Relaxed structures: P42/n Ag4SiO4(101) on Fd-3m C(111)

1 cell of Ag4SiO4(101) on 12 of C(111), with [010] along [01-1]; the film is strained by +2.1% and −0.4% in the plane and −1.3% along its normal. The learned potential PET-MAD placed the film on the substrate, for up to three pairs of terminations. DFT then relaxed up to 6 Å on each side of the interface, with the rest of the substrate held and the rest of the film rigid, and the same atoms of each slab alone.

The strained slab of P42/n Ag4SiO4(101) alone (48 Ag, 48 O and 12 Si atoms), relaxed in r2SCAN+rVV10:
108
Lattice="-3.7747 -6.5379 0 7.5494 -4.3586 0 0 0 35.84" pbc="T T F"
O 0.443 -7.226 6.721
Ag 2.46 -7.337 6.926
O 4.515 -7.537 7.133
Ag 1.148 -2.548 7.06
O 5.153 -4.991 7.622
Ag -2.635 -5.147 7.678
Ag 2.895 -4.61 7.706
O -1.934 -7.075 7.988
Si -0.32 -7.48 8.108
Si 5.293 -6.512 8.166
O -0.684 -2.568 8.31
O 3.441 -2.536 8.529
Ag 0.082 -4.489 8.823
Ag 5.829 -3.535 8.978
O 0.301 -6.566 9.334
O 4.562 -6.693 9.644
Ag 2.409 -6.471 9.717
Ag 0.679 -0.977 9.813
Ag 2.577 -3.308 10.348
O 2.514 -8.757 10.58
Ag 4.647 -8.991 10.703
O -0.817 -4.501 11.083
Ag 4.969 -5.36 11.237
O -0.209 -1.906 11.542
Ag -0.575 -6.567 11.63
O 0.208 -8.515 11.957
Si 1.806 -8.868 12.052
Si -0.077 -3.446 12.085
O 1.52 -3.795 12.19
Ag 2.245 -5.758 12.574
O 5.738 -3.869 12.577
Ag 0.542 -0.432 12.905
O 2.518 -7.825 13.091
Ag 4.605 -7.682 13.434
O -0.82 -3.575 13.54
Ag 2.898 -2.34 13.765
Ag 4.754 -4.664 14.278
O -2.851 -5.624 14.498
Ag -0.721 -5.882 14.596
O 1.371 -5.735 14.948
Ag -0.438 -2.233 15.139
Ag 1.626 -7.805 15.463
O 1.922 -3.151 15.462
O 2.364 -9.76 15.86
Si 3.961 -10.113 15.954
Si 2.079 -4.691 15.987
O 3.676 -5.04 16.092
Ag 4.401 -7.003 16.476
O 0.344 -0.755 16.479
Ag 2.698 -1.677 16.807
O 4.674 -9.07 16.994
Ag -0.789 -4.569 17.336
O 1.336 -4.82 17.443
Ag 5.054 -3.584 17.668
Ag -0.64 -1.55 18.18
O -0.695 -6.869 18.4
Ag 1.435 -7.126 18.498
O 3.527 -6.98 18.85
Ag 1.718 -3.478 19.041
Ag 3.782 -9.049 19.365
O 4.077 -4.395 19.364
O -3.029 -6.646 19.762
Si -1.432 -6.999 19.857
Si 4.235 -5.935 19.89
O 5.832 -6.285 19.995
Ag -0.992 -3.889 20.379
O 2.5 -2 20.381
Ag 4.854 -2.921 20.71
O -0.719 -5.956 20.896
Ag 1.367 -5.813 21.238
O 3.492 -6.064 21.345
Ag 7.21 -4.829 21.57
Ag 1.516 -2.795 22.082
O 1.461 -8.114 22.303
Ag 3.591 -8.371 22.401
O -1.867 -3.866 22.753
Ag 3.874 -4.723 22.943
Ag -1.611 -5.936 23.267
O 6.233 -5.64 23.267
O -0.873 -7.891 23.664
Si 0.724 -8.244 23.759
Si -1.159 -2.821 23.792
O 0.439 -3.171 23.897
Ag 1.175 -5.132 24.214
O 4.623 -3.244 24.301
Ag 6.977 -4.155 24.631
O 1.473 -7.185 24.75
Ag 3.552 -7.085 25.125
O 5.681 -7.283 25.264
Ag 1.87 -1.87 25.521
Ag 3.739 -4.182 26.038
Ag -1.77 -5.197 26.145
O 3.628 -9.358 26.217
O 0.339 -5.125 26.504
Ag 6.156 -5.971 26.863
Ag 0.558 -7.214 27.027
O 0.988 -2.627 27.335
O 1.33 -9.141 27.559
Si 2.901 -9.548 27.7
Si 0.959 -4.226 27.74
O 2.57 -4.645 27.857
Ag -2.22 -7.061 28.125
Ag 3.255 -6.563 28.191
O 6.832 -4.531 28.234
O 3.674 -8.524 28.738
Ag 3.245 -2.628 28.767
Ag -1.823 -4.354 28.923
O 0.185 -4.495 29.115

The strained slab of P42/n Ag4SiO4(101) alone (48 Ag, 48 O and 12 Si atoms), relaxed in r2SCAN+rVV10:
108
Lattice="-3.7747 -6.5379 0 7.5494 -4.3586 0 0 0 36" pbc="T T F"
Ag 1.229 -1.091 6.587
O -0.399 -7.084 6.762
Ag -1.255 -5.2 7.032
O 5.101 -7.887 7.224
O -0.525 -1.746 7.687
Ag 3.182 -8.543 7.767
Ag 1.061 -3.62 7.956
O 1.17 -8.903 8.074
Si 0.008 -7.771 8.209
Si 5.588 -6.686 8.244
O 4.498 -5.511 8.367
Ag 2.505 -5.874 8.829
O 2.404 -1.913 8.783
Ag 0.241 -0.364 9.181
O 0.548 -6.611 9.255
O -1.689 -3.048 9.719
Ag -0.513 -4.845 9.813
Ag 5.019 -3.643 9.829
Ag 2.171 -3.075 10.527
O -2.542 -5.83 10.723
Ag 3.739 -8.453 10.82
O 2.801 -6.593 11.214
Ag -0.851 -2.029 11.382
Ag 0.873 -7.379 11.68
O 4.748 -4.768 11.67
O -1.179 -7.719 12.094
Si -2.284 -6.512 12.189
Si 3.354 -5.431 12.222
O 2.253 -4.223 12.327
Ag 0.19 -4.576 12.711
O 0.08 -0.607 12.714
Ag 5.654 -3.388 13.042
O -1.736 -5.374 13.228
Ag 4.893 -7.854 13.571
O 3.614 -6.14 13.678
Ag 2.824 -2.302 13.902
Ag -0.117 -1.857 14.415
O 2.854 -8.923 14.635
Ag 1.566 -7.207 14.733
O 0.647 -5.322 15.085
Ag 4.585 -5.138 15.276
Ag -1.273 -6.136 15.6
O 2.61 -3.553 15.599
O -3.335 -6.475 15.997
Si 3.11 -9.626 16.092
Si 1.198 -4.187 16.124
O 0.097 -2.978 16.23
Ag 5.584 -7.69 16.613
O 5.473 -3.721 16.616
Ag 3.498 -2.143 16.944
O 3.657 -8.488 17.131
Ag 2.737 -6.609 17.473
O 1.458 -4.895 17.58
Ag 0.668 -1.057 17.805
Ag 5.277 -4.971 18.317
O 0.698 -7.678 18.537
Ag -0.59 -5.962 18.636
O -1.509 -4.078 18.987
Ag 2.429 -3.893 19.178
Ag 4.121 -9.25 19.502
O 0.454 -2.308 19.501
O 2.058 -9.588 19.899
Si 0.954 -8.382 19.994
Si -0.958 -2.942 20.027
O 5.49 -6.092 20.132
Ag 3.428 -6.446 20.516
O 3.317 -2.476 20.518
Ag 1.342 -0.899 20.847
O 1.501 -7.243 21.033
Ag 0.581 -5.364 21.375
O -0.698 -3.65 21.482
Ag 6.062 -4.171 21.707
Ag 3.121 -3.726 22.219
O -1.457 -6.433 22.44
Ag 4.804 -9.076 22.538
O 3.885 -7.191 22.89
Ag 0.273 -2.648 23.08
Ag 1.965 -8.005 23.404
O 5.848 -5.422 23.404
O -0.097 -8.344 23.801
Si -1.202 -7.137 23.896
Si 4.436 -6.056 23.929
O 3.334 -4.847 24.034
Ag 1.283 -5.206 24.425
O 1.187 -1.273 24.458
Ag 6.836 -3.977 24.702
O -0.658 -5.962 24.891
Ag -1.593 -4.106 25.255
O 4.703 -6.734 25.392
Ag 3.732 -2.946 25.631
Ag 0.927 -2.42 26.308
O 3.908 -9.518 26.402
Ag 2.69 -7.746 26.36
O 1.649 -5.941 26.766
Ag 5.578 -5.43 26.822
Ag -0.279 -6.776 27.25
O 3.546 -4.11 27.395
O -2.301 -7.09 27.764
Si -3.37 -5.899 27.862
Si 2.192 -4.873 27.928
O 1.012 -3.728 28.059
Ag 1.141 -9.014 28.244
O 6.488 -4.24 28.427
Ag -0.915 -4.237 28.456
O 4.681 -9.086 28.923
Ag 3.546 -7.362 29.102
O 2.494 -5.66 29.303
Ag 6.002 -6.131 29.423
